Relaxed structures: C2/m Al2O3(100) on Fd-3m Ge(100)

2 cells of Al2O3(100) on 2 of Ge(100), with [010] along [001]; the film is strained by +0.9% and −2.5% in the plane and +0.8% along its normal. The learned potential PET-MAD placed the film on the substrate, for up to three pairs of terminations. DFT then relaxed up to 6 Å on each side of the interface, with the rest of the substrate held and the rest of the film rigid, and the same atoms of each slab alone.

The interface (32 Al, 32 Ge, 4 H and 48 O atoms), relaxed in r2SCAN+rVV10:
116
Lattice="4.0008 4.0008 0 -4.0008 4.0008 0 0 0 60.48" pbc="T T F"
H -1.188 2.007 7.171
H 1.194 2.016 7.166
H -1.188 6.008 7.171
H 1.194 6.016 7.166
Ge 0.005 2.009 8.11
Ge 0.005 6.01 8.11
Ge 0.003 0.008 9.487
Ge 0.003 4.009 9.487
Ge -1.997 4.005 10.896
Ge 2.004 4.005 10.896
Ge -2 2.005 12.318
Ge 2.001 2.005 12.318
Ge 0 2 13.734
Ge 0 6.001 13.734
Ge 0 0 15.149
Ge 0 4.001 15.149
Ge -2 4.001 16.563
Ge 2 4.001 16.563
Ge -2 2 17.978
Ge 2 2 17.978
Ge 0 2 19.392
Ge 0 6.001 19.392
Ge 0 0 20.807
Ge 0 4.001 20.807
Ge -2 4.001 22.221
Ge 2 4.001 22.221
Ge -2 2 23.636
Ge 2 2 23.636
Ge -0.008 2.001 25.004
Ge 0.007 6.002 25.102
Ge 0.018 0.072 26.482
Ge 0.02 3.93 26.483
Ge -2.007 3.909 27.943
Ge 1.997 4.084 27.944
Ge -1.053 5.996 28.824
Ge 1.429 5.996 29.46
O -2.539 3.925 32.107
O 1.195 4.143 32.138
O -0.576 5.906 32.08
O -0.769 2.164 32.151
Al 1.338 6.035 32.285
Al -0.673 4.031 32.382
Al 0.342 1.027 32.961
Al 2.329 3.027 32.956
O 1.352 2.014 34.001
O 3.348 4.012 33.987
O 1.302 6.057 34.145
O -0.696 4.063 34.188
Al -1.677 3.024 35.169
Al 0.338 5.039 35.175
Al 1.278 2.084 35.876
Al 3.281 4.082 35.873
O -0.567 1.924 35.95
O 1.438 3.929 35.955
O -2.768 4.124 36.065
O -0.763 6.13 36.067
O 1.393 1.973 37.83
O 3.393 3.973 37.83
Al -2.647 4.006 38.009
O -0.797 4.156 37.959
Al -0.646 6.006 38.009
O 1.203 6.157 37.959
Al 0.303 3.051 38.765
Al 2.304 5.051 38.765
O -0.658 2.012 39.78
O 1.342 4.013 39.78
O -2.732 4.099 39.869
O -0.732 6.099 39.869
Al -1.695 5.062 40.884
Al 0.305 7.062 40.884
Al -0.745 2.104 41.64
Al 1.255 4.104 41.64
O -0.593 3.954 41.688
O 1.407 5.955 41.688
O 1.218 2.141 41.819
O 3.219 4.141 41.819
O -0.624 1.989 43.579
O 1.377 3.989 43.579
O -2.814 4.173 43.708
O -0.814 6.173 43.708
Al 1.338 2.022 43.757
Al 3.338 4.022 43.757
Al -1.713 3.067 44.513
Al 0.287 5.067 44.513
O -0.674 4.029 45.528
O 1.326 6.029 45.528
O 1.252 2.115 45.618
O 3.253 4.115 45.618
Al 0.289 1.077 46.633
Al 2.29 3.078 46.633
O -2.61 3.97 47.436
Al -0.761 4.12 47.389
O -0.609 5.971 47.436
Al 1.239 6.121 47.389
O -0.798 2.157 47.567
O 1.202 4.157 47.567
O -0.642 4.002 49.322
O 1.358 6.002 49.322
O 1.154 2.205 49.424
O 3.155 4.205 49.424
Al -0.688 2.046 49.527
Al 1.313 4.047 49.527
Al -1.741 5.1 50.202
Al 0.259 7.101 50.202
O -2.714 4.073 51.203
O -0.713 6.073 51.203
O -0.752 2.111 51.409
O 1.248 4.112 51.409
Al 0.26 3.1 52.455
Al 2.26 5.101 52.455
Al -2.734 4.092 53.021
Al -0.733 6.093 53.021
O 1.392 1.967 53.264
O 3.393 3.967 53.264
O -0.865 4.223 53.289
O 1.136 6.224 53.289

The strained slab of C2/m Al2O3(100) alone (32 Al and 48 O atoms), relaxed in r2SCAN+rVV10:
80
Lattice="4.0008 4.0008 0 -4.0008 4.0008 0 0 0 34.56" pbc="T T F"
O -0.802 2.165 6.712
O -2.549 3.912 6.689
O 1.198 4.165 6.712
O -0.549 5.912 6.688
Al -0.678 4.041 6.951
Al 1.322 6.042 6.951
Al 0.329 1.034 7.52
Al 2.329 3.034 7.52
O 1.342 2.022 8.563
O 3.342 4.022 8.563
O -0.698 4.061 8.769
O 1.303 6.061 8.769
Al -1.67 3.033 9.769
Al 0.33 5.034 9.769
Al 1.278 2.086 10.448
Al 3.278 4.086 10.448
O -0.563 1.927 10.538
O 1.437 3.927 10.538
O -2.77 4.132 10.648
O -0.769 6.133 10.648
O 1.389 1.978 12.411
O 3.389 3.978 12.411
O -0.801 4.161 12.54
O 1.199 6.162 12.54
Al -2.651 4.011 12.589
Al -0.65 6.011 12.589
Al 0.3 3.056 13.346
Al 2.3 5.056 13.346
O -0.662 2.017 14.36
O 1.338 4.018 14.36
O -2.736 4.104 14.45
O -0.736 6.104 14.45
Al -1.699 5.067 15.465
Al 0.301 7.067 15.465
Al -0.749 2.109 16.221
Al 1.251 4.109 16.221
O -0.597 3.959 16.269
O 1.403 5.959 16.269
O 1.214 2.146 16.4
O 3.215 4.146 16.4
O -0.628 1.994 18.159
O 1.373 3.994 18.159
Al 1.334 2.026 18.338
Al 3.334 4.027 18.338
O -2.818 4.178 18.288
O -0.818 6.178 18.288
Al -1.717 3.072 19.094
Al 0.283 5.072 19.094
O -0.678 4.034 20.108
O 1.322 6.034 20.108
O 1.248 2.12 20.198
O 3.249 4.12 20.198
Al 0.285 1.082 21.213
Al 2.286 3.083 21.213
O -2.614 3.975 22.017
Al -0.765 4.125 21.969
O -0.614 5.976 22.017
Al 1.235 6.126 21.969
O -0.802 2.162 22.148
O 1.198 4.162 22.148
O -0.646 4.007 23.902
O 1.354 6.007 23.902
O 1.15 2.21 24.005
O 3.151 4.21 24.005
Al -0.692 2.051 24.107
Al 1.309 4.052 24.107
Al -1.745 5.105 24.783
Al 0.255 7.106 24.783
O -2.718 4.077 25.783
O -0.717 6.078 25.783
O -0.756 2.116 25.99
O 1.244 4.117 25.99
Al 0.256 3.105 27.035
Al 2.256 5.105 27.035
Al -2.738 4.097 27.602
Al -0.737 6.098 27.602
O 1.388 1.972 27.844
O 3.389 3.972 27.844
O -0.869 4.228 27.87
O 1.132 6.229 27.87
